Relaxed structures: PbNiBiF

A uniaxial stress strained PbNiBiF along [001]. Positive strain is tensile. Indices refer to the conventional cell of the ordered crystal (P4/nmm). The atoms and the rest of the lattice relaxed, so that the only stress is the imposed one.

PbNiBiF (P4/nmm), relaxed in PBEsol (GPAW):
{"group": "P4/nmm", "origin": 2, "cell": {"a": 3.9, "c": 10.496}, "sites": [["Bi", "2c", 0.25, 0.25, 0.1627], ["F", "2b", 0.25, 0.75, 0.5], ["Ni", "2a", 0.25, 0.75, 0], ["Pb", "2c", 0.25, 0.25, 0.6519]]}

PbNiBiF (P4/nmm), -0.75% uniaxial strain along [001], relaxed in PBEsol (GPAW):
{"group": "P4/nmm", "origin": 2, "cell": {"a": 3.915, "c": 10.417}, "sites": [["Bi", "2c", 0.25, 0.25, 0.163], ["F", "2b", 0.25, 0.75, 0.5], ["Ni", "2a", 0.25, 0.75, 0], ["Pb", "2c", 0.25, 0.25, 0.6525]]}

PbNiBiF (P4/nmm), +0.75% uniaxial strain along [001], relaxed in PBEsol (GPAW):
{"group": "P4/nmm", "origin": 2, "cell": {"a": 3.887, "c": 10.574}, "sites": [["Bi", "2c", 0.25, 0.25, 0.1625], ["F", "2b", 0.25, 0.75, 0.5], ["Ni", "2a", 0.25, 0.75, 0], ["Pb", "2c", 0.25, 0.25, 0.6514]]}

PbNiBiF (P4/nmm), +1.5% uniaxial strain along [001], relaxed in PBEsol (GPAW):
{"group": "P4/nmm", "origin": 2, "cell": {"a": 3.873, "c": 10.653}, "sites": [["Bi", "2c", 0.25, 0.25, 0.1623], ["F", "2b", 0.25, 0.75, 0.5], ["Ni", "2a", 0.25, 0.75, 0], ["Pb", "2c", 0.25, 0.25, 0.6508]]}

PbNiBiF (P4/nmm), +1.5% uniaxial strain along [001], other dimensions held, relaxed in PBEsol (GPAW):
{"group": "P4/nmm", "origin": 2, "cell": {"a": 3.901, "c": 10.653}, "sites": [["Bi", "2c", 0.25, 0.25, 0.1615], ["F", "2b", 0.25, 0.75, 0.5], ["Ni", "2a", 0.25, 0.75, 0], ["Pb", "2c", 0.25, 0.25, 0.6506]]}
